Relaxed structures from a DFT study of interstitial H near the interface of SiO2 on Si(110)

They can include metastable forms and reference structures, such as a clean host or a free molecule. Learned potentials proposed many of the starting structures, and made any amorphous part.

A periodic cell (H7O73Si152, charge -1), relaxed in r2SCAN:
232
Lattice="10.8886 0 0 0 11.5491 0 -0.1241 0.8352 31.0585" pbc="T T T"
Si 1.532 4.134 0.463
Si 1.372 7.936 0.512
Si 1.487 0.337 0.58
Si 7.909 2.164 0.638
Si 2.834 6.103 0.634
Si 7.961 6.077 0.643
Si 2.889 2.216 0.736
Si 2.697 9.88 0.652
Si 8.06 9.965 0.84
Si 6.606 0.223 0.878
Si 6.658 4.141 0.855
Si 6.711 8.049 0.855
Si 9.503 2.213 2.423
Si 0.034 4.129 2.389
Si 9.527 6.056 2.44
Si 0.009 0.307 2.475
Si 0.015 7.97 2.491
Si 9.553 9.91 2.626
Si 4.037 6.074 2.668
Si 3.96 9.898 2.657
Si 5.296 0.274 2.775
Si 4.017 2.237 2.775
Si 5.366 4.147 2.773
Si 5.37 8.016 2.756
Si 8.17 2.212 4.432
Si 1.274 4.145 4.447
Si 8.182 6.056 4.439
Si 1.285 0.293 4.49
Si 2.643 6.062 4.542
Si 1.282 7.976 4.499
Si 8.17 9.913 4.545
Si 6.802 0.285 4.562
Si 2.616 2.224 4.61
Si 6.819 4.14 4.579
Si 6.816 7.983 4.582
Si 2.626 9.904 4.561
Si 10.843 0.286 6.438
Si 9.486 2.209 6.402
Si 10.837 4.141 6.403
Si 4.047 6.054 6.445
Si 9.482 6.064 6.415
Si 10.844 7.981 6.448
Si 5.415 0.288 6.469
Si 4.047 2.216 6.479
Si 5.424 4.135 6.477
Si 5.417 7.98 6.478
Si 4.045 9.908 6.453
Si 9.492 9.909 6.48
Si 8.128 2.208 8.342
Si 1.325 4.134 8.337
Si 1.334 0.283 8.363
Si 6.763 0.283 8.395
Si 2.692 2.211 8.396
Si 6.768 4.133 8.401
Si 2.696 6.056 8.373
Si 8.123 6.062 8.351
Si 1.334 7.98 8.37
Si 6.759 7.982 8.412
Si 2.698 9.906 8.39
Si 8.123 9.906 8.394
Si -0.028 0.278 10.292
Si 5.408 0.28 10.319
Si 4.045 2.206 10.322
Si 9.496 2.203 10.265
Si -0.035 4.134 10.268
Si 5.41 4.131 10.324
Si 4.049 6.056 10.306
Si 9.493 6.061 10.271
Si -0.022 7.98 10.306
Si 5.411 7.982 10.344
Si 4.047 9.903 10.332
Si 9.501 9.9 10.304
Si 2.674 2.202 12.233
Si 8.137 2.199 12.193
Si 1.322 4.137 12.201
Si 6.78 4.13 12.237
Si 2.693 6.057 12.227
Si 8.141 6.059 12.203
Si 8.153 9.899 12.233
Si 1.323 11.819 12.232
Si 6.781 11.815 12.229
Si 1.328 7.98 12.252
Si 6.778 7.987 12.274
Si 2.693 9.903 12.268
Si 4.064 2.185 14.128
Si 9.516 2.194 14.097
Si -0.029 4.126 14.129
Si 4.077 6.07 14.137
Si 9.494 6.062 14.126
Si 5.415 11.823 14.148
Si 5.409 4.115 14.156
Si -0.023 7.977 14.193
Si 5.415 7.995 14.214
Si 4.032 9.904 14.224
Si 9.494 9.891 14.172
Si -0.025 11.816 14.166
Si 8.208 2.199 16.03
Si 1.455 4.106 15.965
Si 2.716 6.064 16.039
Si 8.072 6.05 15.997
Si 2.77 2.164 16.074
Si 6.781 4.093 16.066
Si 8.077 9.903 16.059
Si 1.322 11.847 16.109
Si 6.781 11.852 16.06
Si 1.297 7.965 16.164
Si 6.701 7.986 16.202
Si 2.671 9.896 16.184
Si 9.499 5.933 17.821
Si 9.63 2.324 17.934
Si 0.174 4.186 17.871
Si 4.12 2.176 18.02
Si 5.456 4.106 18.028
Si 4.027 5.98 17.983
Si 10.681 7.955 18.019
Si 9.419 9.955 17.961
Si -0.049 11.816 18.046
Si 5.46 11.792 18.008
Si 5.287 7.932 18.181
Si 3.992 9.971 18.175
O 8.58 2.756 19.134
O 8.586 5.509 19.137
H 3.213 2.182 19.208
O 1 4.323 19.308
O 3.088 5.933 19.332
O 6.437 11.703 19.331
O 6.368 4.13 19.411
O 8.538 10.083 19.353
O 0.86 11.604 19.404
O 6.096 7.654 19.607
O 3.133 10.296 19.557
Si 7.956 4.133 19.729
Si 1.901 5.317 20.232
Si 0.278 7.915 20.311
Si 7.438 10.84 20.263
Si 1.766 10.661 20.369
O 1.024 6.551 20.797
O 1.065 9.259 20.752
H 9.838 7.944 20.948
Si 6.122 8.171 21.141
O 6.666 9.695 21.099
O 8.311 4.109 21.277
O 8.101 11.885 21.297
O 2.502 4.501 21.475
O 1.945 11.461 21.745
O 4.639 8.213 21.8
O 7.003 7.193 22.103
O 3.104 2.09 22.374
O 4.958 3.97 22.368
Si 3.364 3.676 22.544
Si 8.746 4.59 22.741
Si 7.718 0.824 22.797
O 6.629 2.011 22.785
O 9.208 6.149 22.79
Si 2.103 0.964 22.966
O 9.982 3.705 23.26
Si 8.134 7.265 23.294
Si 6.094 3.405 23.395
Si 4.458 8.336 23.413
O 8.423 8.861 23.443
O 0.732 1.679 23.451
O 9.056 1.261 23.558
O 7.379 4.371 23.603
O 7.03 11.155 23.564
O 3.21 9.274 23.768
Si 10.229 2.275 23.988
O 4.165 6.853 24.011
O 5.836 8.927 24.044
O 2.947 4.033 24.075
Si 7.25 9.709 24.212
O 2.726 11.747 24.245
O 0.807 9.973 24.707
O 5.352 3.247 24.833
Si 2.391 10.241 24.788
O 7.885 6.828 24.851
Si 3.909 3.78 25.369
Si 3.652 6.691 25.548
O 10.13 2.501 25.593
O 2.062 6.971 25.628
H 0.383 9.894 25.593
O 7.633 9.938 25.763
O 10.338 7.102 25.966
O 4.044 5.218 26.105
Si 8.859 6.446 26.101
H 6.705 0.719 26.239
O 9.082 4.84 26.155
O 3.276 2.66 26.329
O 2.893 10.001 26.314
O 4.429 7.833 26.377
Si 0.874 6.907 26.73
Si 9.467 3.394 26.774
Si 6.801 10.914 26.782
O 5.338 10.285 26.93
Si 4.118 9.268 27.067
H 0.213 9.829 27.138
O 8.113 2.761 27.414
O 0.98 5.443 27.391
O 8.151 7.009 27.435
O 1.392 1.218 27.561
Si 2.665 2.185 27.739
O 1.093 7.903 27.956
O 10.452 3.484 28.059
O 7.462 10.94 28.249
O 9.884 11.966 28.35
O 3.769 1.392 28.625
O 2.187 3.489 28.574
Si 0.826 4.362 28.559
O 3.906 8.913 28.629
Si 0.317 9.227 28.581
O 7.35 4.927 28.694
O 9.534 9.348 28.704
Si 7.433 3.33 28.772
Si 7.429 6.525 28.786
Si 0.557 12.064 28.768
O 5.913 2.808 28.851
O 5.932 7.14 28.874
Si 8.907 10.798 28.935
O 1.15 10.605 29.096
Si 4.787 8.002 29.633
Si 4.809 2.005 29.698
O 8.273 2.908 30.106
O 0.603 4.929 30.063
O 8.303 6.915 30.105
O 0.658 1.38 30.155
O 0.415 8.568 30.216
O 3.796 7.005 30.439
O 8.787 11.059 30.528
O 5.548 0.865 30.571
O 5.541 9.011 30.644
H 3.57 10.749 30.62
O 4.012 2.989 30.707
H 5.584 5.029 30.775

A periodic cell (H7O73Si152, charge +1), relaxed in r2SCAN:
232
Lattice="10.8886 0 0 0 11.5491 0 -0.1241 0.8352 31.0585" pbc="T T T"
Si 1.543 0.305 0.648
Si 7.94 2.145 0.646
Si 1.505 4.054 0.589
Si 7.965 6.075 0.646
Si 1.458 7.871 0.586
Si 2.851 5.995 0.711
Si 2.745 9.845 0.693
Si 6.618 0.211 0.839
Si 2.928 2.195 0.814
Si 6.687 4.121 0.849
Si 8.058 9.93 0.804
Si 6.686 8.023 0.856
Si 9.522 6.03 2.448
Si 0.016 0.278 2.494
Si 9.504 2.177 2.45
Si 0.014 4.096 2.463
Si 0.001 7.944 2.483
Si 9.54 9.891 2.61
Si 4.066 6.031 2.717
Si 3.995 9.866 2.694
Si 5.348 0.233 2.772
Si 4.075 2.2 2.819
Si 5.41 4.117 2.782
Si 5.385 7.982 2.777
Si 1.294 0.268 4.508
Si 8.179 2.179 4.457
Si 1.287 4.115 4.487
Si 8.192 6.036 4.458
Si 1.292 7.954 4.493
Si 6.82 0.251 4.581
Si 2.634 2.194 4.627
Si 6.841 4.114 4.597
Si 2.647 6.035 4.568
Si 6.829 7.958 4.602
Si 2.632 9.882 4.575
Si 8.186 9.882 4.555
Si 9.496 2.184 6.422
Si 10.844 4.115 6.431
Si 9.497 6.042 6.426
Si 10.855 7.959 6.448
Si 5.42 0.262 6.478
Si 10.852 0.264 6.455
Si 4.057 2.192 6.497
Si 5.429 4.114 6.485
Si 4.054 6.034 6.465
Si 5.421 7.96 6.492
Si 4.05 9.885 6.467
Si 9.506 9.885 6.489
Si 1.34 0.265 8.376
Si 6.768 0.264 8.402
Si 2.697 2.193 8.409
Si 8.127 2.189 8.352
Si 1.333 4.115 8.356
Si 6.772 4.116 8.407
Si 2.699 6.038 8.387
Si 8.126 6.044 8.354
Si 1.342 7.962 8.373
Si 6.765 7.965 8.421
Si 2.7 9.888 8.4
Si 8.127 9.888 8.397
Si 4.049 2.192 10.33
Si 9.496 2.189 10.271
Si -0.037 4.12 10.275
Si 5.41 4.118 10.327
Si 4.052 6.043 10.315
Si 9.495 6.048 10.271
Si -0.024 7.966 10.302
Si 5.41 7.969 10.349
Si 4.049 9.89 10.337
Si 9.503 9.888 10.305
Si -0.031 11.814 10.299
Si 5.407 11.815 10.322
Si 2.669 2.194 12.234
Si 8.132 2.189 12.194
Si 1.32 4.127 12.203
Si 6.779 4.121 12.237
Si 2.687 6.048 12.228
Si 8.136 6.051 12.197
Si 1.326 7.972 12.247
Si 8.148 9.891 12.229
Si 1.319 11.811 12.236
Si 6.78 11.806 12.229
Si 6.776 7.98 12.275
Si 2.687 9.895 12.266
Si 4.058 2.18 14.127
Si 9.506 2.189 14.098
Si -0.041 4.12 14.122
Si 5.4 4.11 14.15
Si 4.073 6.066 14.132
Si 9.489 6.059 14.114
Si 5.407 11.819 14.142
Si -0.032 7.975 14.183
Si 5.404 7.993 14.209
Si 4.027 9.903 14.218
Si 9.487 9.889 14.165
Si -0.035 11.814 14.167
Si 1.446 4.104 15.95
Si 8.188 2.197 16.026
Si 2.703 6.063 16.025
Si 8.056 6.055 15.975
Si 8.064 9.906 16.046
Si 2.757 2.164 16.069
Si 6.769 4.096 16.059
Si 1.297 7.968 16.145
Si 1.31 11.849 16.112
Si 6.764 11.851 16.058
Si 6.69 7.989 16.195
Si 2.659 9.902 16.173
Si 0.149 4.192 17.838
Si 9.486 5.946 17.787
Si 9.611 2.331 17.924
Si 9.408 9.961 17.942
Si 4.103 2.187 18.016
Si 5.438 4.116 18.015
Si 4.007 5.985 17.968
Si 10.673 7.965 17.987
Si -0.067 11.827 18.046
Si 5.44 11.802 18.005
Si 5.256 7.942 18.156
Si 3.969 9.979 18.164
O 8.574 2.773 19.138
O 8.566 5.536 19.106
H 3.199 2.193 19.208
O 0.965 4.337 19.285
O 3.069 5.947 19.326
O 8.515 10.065 19.338
O 6.423 11.722 19.333
O 6.35 4.145 19.403
O 0.825 11.616 19.429
O 6.034 7.674 19.615
O 3.096 10.275 19.558
Si 7.94 4.16 19.691
Si 1.863 5.333 20.194
Si 7.431 10.848 20.233
Si 0.245 7.918 20.273
Si 1.73 10.647 20.354
O 0.997 6.563 20.79
O 1.013 9.263 20.785
H 9.804 7.939 20.916
Si 6.068 8.221 21.121
O 6.652 9.726 21.108
O 8.296 4.17 21.247
O 8.124 11.873 21.281
O 2.445 4.503 21.447
O 4.591 8.308 21.82
O 1.919 11.423 21.772
O 6.909 7.245 22.131
O 4.924 3.994 22.309
O 3.078 2.095 22.361
Si 3.334 3.696 22.488
Si 7.692 0.854 22.742
O 6.618 2.048 22.687
Si 8.711 4.643 22.705
O 9.154 6.209 22.814
Si 2.036 1.003 22.907
O 9.945 3.757 23.238
Si 6.077 3.43 23.312
Si 8.052 7.302 23.288
O 0.663 1.692 23.401
Si 4.435 8.364 23.42
O 8.382 8.9 23.469
O 6.97 11.207 23.532
O 9.004 1.292 23.562
O 7.34 4.41 23.562
O 3.163 9.301 23.837
Si 10.174 2.326 23.951
O 2.933 4.053 24.029
O 4.079 6.887 23.989
O 5.769 8.993 24.109
Si 7.199 9.776 24.199
O 2.585 11.81 24.274
H 0.294 9.593 24.569
O 5.348 3.234 24.757
O 7.758 6.878 24.845
Si 2.596 10.351 24.889
O 0.931 9.906 25.229
Si 3.917 3.771 25.296
Si 3.575 6.644 25.514
O 10.119 2.547 25.561
O 1.958 6.841 25.627
O 7.627 10.045 25.738
O 10.245 7.088 25.879
O 8.97 4.859 26.083
O 4.037 5.2 26.058
Si 8.738 6.455 26.066
H 0.837 9.4 26.135
O 3.293 2.659 26.264
H 6.303 12.167 26.286
O 4.28 7.806 26.363
O 3.12 10.176 26.387
Si 9.446 3.45 26.728
Si 0.755 7.013 26.686
Si 6.755 10.886 26.834
Si 4.151 9.177 27.188
O 5.524 9.953 27.251
O 8.158 2.763 27.433
O 8.116 7.048 27.429
O 0.925 8.509 27.376
O 1.389 1.383 27.557
Si 2.669 2.353 27.71
O 10.502 3.7 27.929
O 0.841 5.967 27.879
O 7.561 11.097 28.204
O 2.197 3.748 28.397
O 9.931 12.114 28.385
O 9.704 9.519 28.47
O 3.735 1.548 28.623
Si 0.798 4.531 28.633
O 7.445 4.936 28.702
O 3.757 8.74 28.687
Si 7.475 3.337 28.794
Si 7.416 6.533 28.794
Si 0.384 9.248 28.764
O 1.173 10.656 28.82
Si 0.609 12.184 28.754
O 5.939 2.864 28.868
O 5.884 7.073 28.862
Si 8.975 10.912 28.904
Si 4.803 2.093 29.711
Si 4.741 7.886 29.684
O 8.323 2.885 30.108
O 8.29 6.999 30.085
O 0.609 8.463 30.141
O 0.772 1.354 30.183
O 0.551 4.79 30.2
O 3.786 6.863 30.486
O 8.872 10.909 30.503
O 5.508 0.909 30.552
O 5.494 8.936 30.644
H 3.561 10.716 30.607
O 3.991 3.069 30.71
H 5.624 4.999 30.759

A periodic cell (H7O73Si152, charge -1), relaxed in r2SCAN:
232
Lattice="10.8886 0 0 0 11.5491 0 -0.1241 0.8352 31.0585" pbc="T T T"
Si 1.523 4.09 0.518
Si 1.53 0.316 0.613
Si 7.934 2.145 0.626
Si 7.963 6.078 0.622
Si 1.447 7.895 0.634
Si 2.866 6.034 0.681
Si 2.739 9.861 0.691
Si 6.628 0.201 0.83
Si 2.922 2.205 0.768
Si 6.685 4.123 0.84
Si 6.678 8.024 0.836
Si 8.065 9.914 0.793
Si 9.51 2.186 2.429
Si 0.032 4.105 2.422
Si 9.525 6.033 2.435
Si 0.022 0.285 2.482
Si 0.005 7.95 2.525
Si 9.544 9.896 2.607
Si 4.07 6.033 2.7
Si 3.998 9.874 2.685
Si 5.349 0.242 2.762
Si 4.063 2.205 2.789
Si 5.411 4.117 2.775
Si 5.386 7.984 2.765
Si 8.191 2.184 4.444
Si 8.198 6.034 4.446
Si 1.298 0.27 4.498
Si 1.289 4.116 4.464
Si 1.3 7.954 4.515
Si 8.188 9.888 4.547
Si 6.823 0.259 4.571
Si 2.64 2.196 4.612
Si 6.844 4.113 4.591
Si 2.656 6.033 4.556
Si 6.834 7.96 4.587
Si 2.641 9.885 4.571
Si 10.861 0.263 6.447
Si 9.503 2.184 6.412
Si 10.854 4.114 6.417
Si 9.501 6.04 6.419
Si 5.429 0.264 6.472
Si 4.061 2.191 6.487
Si 5.438 4.112 6.482
Si 4.061 6.031 6.456
Si 5.431 7.957 6.482
Si 10.861 7.957 6.461
Si 4.059 9.885 6.462
Si 9.511 9.885 6.483
Si 8.14 2.185 8.347
Si 1.34 4.111 8.348
Si 1.349 0.26 8.371
Si 6.776 0.26 8.398
Si 2.707 2.188 8.403
Si 6.78 4.111 8.405
Si 2.71 6.033 8.383
Si 8.137 6.039 8.352
Si 1.349 7.957 8.381
Si 6.773 7.96 8.414
Si 2.712 9.883 8.398
Si 8.137 9.883 8.395
Si 4.059 2.184 10.328
Si 9.507 2.182 10.269
Si -0.024 4.113 10.273
Si 5.422 4.11 10.328
Si 4.062 6.035 10.313
Si 9.505 6.039 10.273
Si -0.011 7.958 10.312
Si 5.424 7.96 10.346
Si 4.06 9.882 10.337
Si 9.512 9.879 10.307
Si -0.018 11.806 10.296
Si 5.42 11.807 10.321
Si 2.683 2.182 12.235
Si 8.146 2.179 12.195
Si 1.333 4.116 12.204
Si 6.79 4.11 12.241
Si 2.702 6.037 12.23
Si 8.151 6.039 12.203
Si 8.163 9.879 12.235
Si 1.332 11.799 12.234
Si 6.791 11.794 12.231
Si 1.338 7.96 12.257
Si 6.788 7.968 12.274
Si 2.702 9.883 12.269
Si 4.072 2.165 14.131
Si 9.524 2.175 14.096
Si -0.022 4.107 14.127
Si 9.504 6.043 14.123
Si 4.085 6.051 14.138
Si 5.422 11.803 14.147
Si 5.416 4.096 14.159
Si -0.014 7.959 14.197
Si 5.42 7.977 14.21
Si 4.039 9.885 14.224
Si 9.502 9.872 14.174
Si -0.018 11.798 14.165
Si 8.214 2.181 16.027
Si 1.462 4.088 15.96
Si 2.72 6.048 16.037
Si 8.076 6.035 15.988
Si 2.775 2.145 16.075
Si 6.787 4.077 16.068
Si 8.083 9.884 16.059
Si 1.325 11.829 16.109
Si 6.789 11.835 16.055
Si 1.301 7.949 16.171
Si 6.704 7.969 16.196
Si 2.675 9.88 16.183
Si 9.505 5.921 17.81
Si 9.635 2.305 17.931
Si 0.173 4.17 17.861
Si 4.126 2.161 18.021
Si 5.459 4.093 18.031
Si 4.03 5.966 17.981
Si 10.689 7.937 18.029
Si 9.42 9.932 17.967
Si -0.048 11.794 18.048
Si 5.47 11.78 18.003
Si 5.286 7.921 18.172
Si 3.999 9.962 18.171
O 8.577 2.743 19.119
O 8.58 5.497 19.113
H 3.217 2.162 19.206
O 1 4.308 19.292
O 3.081 5.921 19.319
O 6.456 11.699 19.316
O 6.372 4.115 19.411
O 8.531 10.057 19.352
O 0.869 11.578 19.39
O 3.147 10.293 19.547
O 6.099 7.651 19.589
Si 7.962 4.123 19.721
Si 1.9 5.295 20.225
Si 0.291 7.9 20.329
Si 7.436 10.824 20.263
Si 1.781 10.651 20.374
O 1.095 9.239 20.735
O 1.024 6.524 20.797
H 9.85 7.942 20.958
Si 6.1 8.163 21.13
O 6.637 9.693 21.087
O 8.343 4.107 21.259
O 8.105 11.861 21.297
O 2.505 4.457 21.446
O 1.958 11.471 21.725
O 4.614 8.186 21.77
O 6.999 7.184 22.066
O 4.961 3.96 22.339
O 3.124 2.06 22.4
Si 3.369 3.646 22.527
O 6.607 1.988 22.746
Si 8.764 4.596 22.729
Si 7.723 0.826 22.79
O 9.197 6.161 22.787
Si 2.106 0.93 22.991
O 10.021 3.747 23.247
Si 8.111 7.272 23.27
O 0.737 1.699 23.416
Si 6.099 3.39 23.359
Si 4.424 8.344 23.388
O 8.41 8.861 23.428
O 9.044 1.341 23.52
O 7.392 4.344 23.574
O 7.07 11.168 23.602
O 3.219 9.284 23.767
Si 10.25 2.302 23.961
O 2.957 4.05 24.049
O 4.155 6.849 23.992
O 5.831 8.918 23.977
Si 7.232 9.694 24.2
O 2.69 11.721 24.27
O 0.74 9.851 24.683
O 5.366 3.248 24.806
O 7.817 6.831 24.822
Si 2.237 10.185 24.767
Si 3.928 3.794 25.331
Si 3.642 6.688 25.523
H 10.242 11 25.545
O 10.152 2.558 25.567
O 2.04 6.905 25.624
O 7.523 9.849 25.78
O 10.279 7.113 25.902
H 9.75 11.474 25.868
O 9.018 4.866 26.121
O 4.059 5.221 26.086
Si 8.803 6.47 26.059
O 3.29 2.683 26.3
O 2.897 10.02 26.293
H 6.615 12.199 26.253
O 4.402 7.826 26.373
Si 9.471 3.442 26.732
Si 0.816 7.071 26.654
Si 6.745 10.848 26.8
Si 4.048 9.25 27.071
O 5.318 10.221 27.132
O 8.152 2.772 27.416
O 8.122 7.032 27.417
O 1.374 1.331 27.577
O 1.03 8.321 27.645
Si 2.656 2.295 27.716
O 0.885 5.806 27.669
O 10.483 3.616 27.99
O 7.51 10.916 28.228
O 9.879 12.069 28.415
O 2.189 3.653 28.48
O 9.706 9.445 28.493
O 3.733 1.496 28.633
Si 0.81 4.5 28.575
O 3.796 8.811 28.634
O 7.408 4.934 28.731
Si 7.475 3.335 28.771
Si 7.421 6.536 28.77
Si 0.386 9.192 28.809
Si 0.565 12.136 28.751
O 5.947 2.83 28.866
O 5.905 7.099 28.877
O 1.134 10.628 28.928
Si 8.954 10.822 28.881
Si 4.743 7.954 29.618
Si 4.809 2.055 29.692
O 8.317 2.888 30.101
O 0.571 4.872 30.143
O 8.299 6.983 30.08
O 0.72 1.348 30.182
O 0.503 8.505 30.279
O 3.788 6.942 30.461
O 8.857 10.864 30.498
O 5.517 0.884 30.557
O 5.497 8.972 30.633
H 3.564 10.702 30.616
O 4.024 3.039 30.716
H 5.596 5.012 30.774

A periodic cell (H7O73Si152, net moment 1 μB), relaxed in r2SCAN:
232
Lattice="10.8886 0 0 0 11.5491 0 -0.1241 0.8352 31.0585" pbc="T T T"
Si 1.582 4.109 0.478
Si 1.523 0.32 0.585
Si 7.981 2.173 0.61
Si 7.997 6.095 0.589
Si 2.967 2.187 0.697
Si 2.914 6.056 0.681
Si 1.458 7.896 0.671
Si 2.751 9.866 0.682
Si 6.693 0.208 0.815
Si 6.705 4.146 0.819
Si 8.13 9.917 0.793
Si 6.717 8.048 0.85
Si 9.54 2.213 2.423
Si 0.082 4.115 2.393
Si 9.551 6.043 2.418
Si 0.057 0.303 2.483
Si 0.035 7.952 2.557
Si 9.587 9.913 2.614
Si 5.383 0.253 2.733
Si 4.074 2.214 2.748
Si 4.104 6.054 2.7
Si 4.018 9.895 2.671
Si 5.437 4.119 2.757
Si 5.418 7.999 2.771
Si 8.214 2.197 4.431
Si 1.312 4.133 4.447
Si 8.22 6.04 4.429
Si 1.323 0.291 4.495
Si 1.327 7.969 4.533
Si 8.212 9.903 4.54
Si 6.839 0.279 4.556
Si 2.672 2.208 4.591
Si 6.858 4.128 4.582
Si 2.686 6.041 4.553
Si 6.858 7.978 4.592
Si 2.67 9.898 4.566
Si -0.01 0.275 6.441
Si 9.516 2.203 6.405
Si -0.015 4.125 6.402
Si 9.514 6.055 6.41
Si 5.448 0.278 6.463
Si 4.076 2.21 6.477
Si 5.457 4.123 6.476
Si 4.078 6.049 6.458
Si -0.012 7.968 6.465
Si 5.45 7.97 6.483
Si 4.076 9.904 6.461
Si 9.524 9.905 6.481
Si 8.153 2.198 8.341
Si 1.346 4.13 8.341
Si 8.15 6.051 8.344
Si 1.354 0.28 8.37
Si 6.785 0.28 8.393
Si 2.716 2.202 8.391
Si 6.79 4.129 8.402
Si 2.719 6.047 8.38
Si 1.354 7.977 8.388
Si 6.782 7.978 8.417
Si 2.721 9.897 8.394
Si 8.149 9.897 8.393
Si 4.058 2.204 10.321
Si 9.508 2.201 10.269
Si -0.02 4.127 10.267
Si 5.425 4.124 10.32
Si 4.062 6.055 10.314
Si 9.505 6.059 10.272
Si -0.01 7.974 10.314
Si 5.427 7.975 10.346
Si 4.059 9.902 10.337
Si 9.511 9.9 10.311
Si -0.015 11.82 10.295
Si 5.423 11.822 10.315
Si 2.679 2.197 12.228
Si 8.14 2.196 12.192
Si 1.327 4.136 12.202
Si 6.783 4.131 12.236
Si 2.697 6.054 12.229
Si 8.144 6.056 12.199
Si 8.155 9.897 12.238
Si 1.326 11.818 12.236
Si 6.783 11.816 12.231
Si 1.331 7.981 12.26
Si 6.78 7.988 12.279
Si 2.699 9.899 12.268
Si 4.058 2.185 14.127
Si 9.51 2.195 14.096
Si -0.036 4.125 14.121
Si 5.401 4.114 14.148
Si 4.071 6.072 14.141
Si 9.49 6.065 14.123
Si 5.41 11.821 14.145
Si -0.029 7.979 14.195
Si 5.41 7.994 14.215
Si 4.027 9.906 14.226
Si 9.485 9.894 14.181
Si -0.032 11.815 14.165
Si 8.196 2.199 16.025
Si 1.438 4.109 15.956
Si 2.693 6.069 16.032
Si 8.056 6.052 15.984
Si 2.751 2.164 16.066
Si 6.768 4.095 16.053
Si 8.063 9.905 16.067
Si 1.303 11.85 16.11
Si 6.769 11.856 16.057
Si 1.278 7.974 16.169
Si 6.686 7.989 16.205
Si 2.655 9.903 16.179
Si 9.477 5.939 17.811
Si 9.609 2.329 17.935
Si 0.15 4.189 17.859
Si 4.096 2.181 18.01
Si 5.424 4.112 18.002
Si 3.997 5.984 17.977
Si 10.654 7.961 18.017
Si 9.391 9.965 17.983
Si 5.447 11.805 18.005
Si -0.069 11.819 18.052
Si 5.25 7.939 18.173
Si 3.978 9.983 18.166
O 8.553 2.767 19.122
O 8.553 5.514 19.113
H 3.187 2.188 19.195
O 0.977 4.324 19.287
O 3.063 5.925 19.324
O 6.433 11.738 19.316
O 6.333 4.135 19.378
O 8.511 10.102 19.372
O 0.85 11.606 19.397
O 3.118 10.299 19.541
O 6.027 7.671 19.607
Si 7.916 4.143 19.713
Si 1.872 5.311 20.226
Si 0.255 7.914 20.31
Si 7.401 10.863 20.277
Si 1.754 10.658 20.365
O 1.054 9.254 20.734
O 0.995 6.546 20.782
H 9.814 7.956 20.938
Si 6.041 8.199 21.142
O 6.585 9.726 21.076
O 8.23 4.126 21.261
O 8.054 11.899 21.326
O 2.454 4.481 21.461
O 1.938 11.448 21.739
O 4.566 8.238 21.811
O 6.939 7.217 22.071
O 3.07 2.078 22.374
O 4.9 3.987 22.369
Si 3.312 3.669 22.546
Si 8.677 4.624 22.72
O 9.145 6.18 22.736
Si 7.652 0.848 22.822
O 6.562 2.031 22.791
Si 2.029 0.977 22.945
O 9.919 3.738 23.207
Si 8.079 7.299 23.25
O 0.635 1.705 23.321
Si 6.036 3.431 23.401
Si 4.383 8.354 23.431
O 8.371 8.902 23.377
O 8.972 1.304 23.607
O 7.321 4.399 23.594
O 6.953 11.174 23.576
O 3.202 9.371 23.792
Si 10.178 2.319 23.943
O 3.988 6.901 24.019
O 5.794 8.905 24.037
O 2.871 4.017 24.068
Si 7.193 9.711 24.184
O 2.538 11.796 24.29
O 0.736 9.962 24.694
O 5.291 3.277 24.839
O 7.827 6.884 24.801
Si 2.314 10.269 24.811
H 0.393 9.09 24.927
Si 3.846 3.826 25.364
O 10.183 2.591 25.544
Si 3.437 6.723 25.559
O 1.862 6.999 25.653
O 7.6 9.92 25.734
O 10.312 7.248 25.788
Si 8.861 6.563 26.03
O 9.087 4.946 26.067
O 3.969 5.267 26.065
O 2.848 10.101 26.337
H 6.698 12.242 26.336
O 3.229 2.717 26.357
O 4.268 7.851 26.384
Si 9.564 3.544 26.702
Si 6.776 10.851 26.787
Si 0.685 6.898 26.914
O 5.313 10.239 26.959
Si 4.031 9.284 27.074
O 8.064 7.092 27.347
O 8.27 2.86 27.425
O 1.434 1.205 27.608
O 1.582 5.626 27.604
O 1.131 8.273 27.735
Si 2.699 2.195 27.773
O 10.636 3.733 27.898
H 10.446 6.492 27.908
O 7.5 10.794 28.238
O 9.888 11.968 28.328
O 9.72 9.359 28.508
O 3.863 1.399 28.589
Si 1.012 4.491 28.563
O 2.226 3.414 28.724
O 7.412 4.988 28.731
Si 7.438 6.592 28.726
O 3.869 8.944 28.662
Si 7.544 3.394 28.76
Si 0.556 12.056 28.762
O 6.04 2.815 28.855
O 5.92 7.157 28.867
Si 0.395 9.102 28.867
Si 8.964 10.74 28.861
O 1.116 10.559 29.016
Si 4.782 8.021 29.618
Si 4.909 2.001 29.654
O 8.389 2.962 30.1
O 0.652 4.936 30.103
O 8.303 7.042 30.052
O 0.636 1.289 30.192
O 0.462 8.461 30.366
O 5.634 0.836 30.52
O 3.813 7.017 30.456
O 8.889 10.856 30.479
H 3.584 10.719 30.613
O 4.12 2.951 30.712
O 5.543 9.014 30.654
H 5.606 5.014 30.761
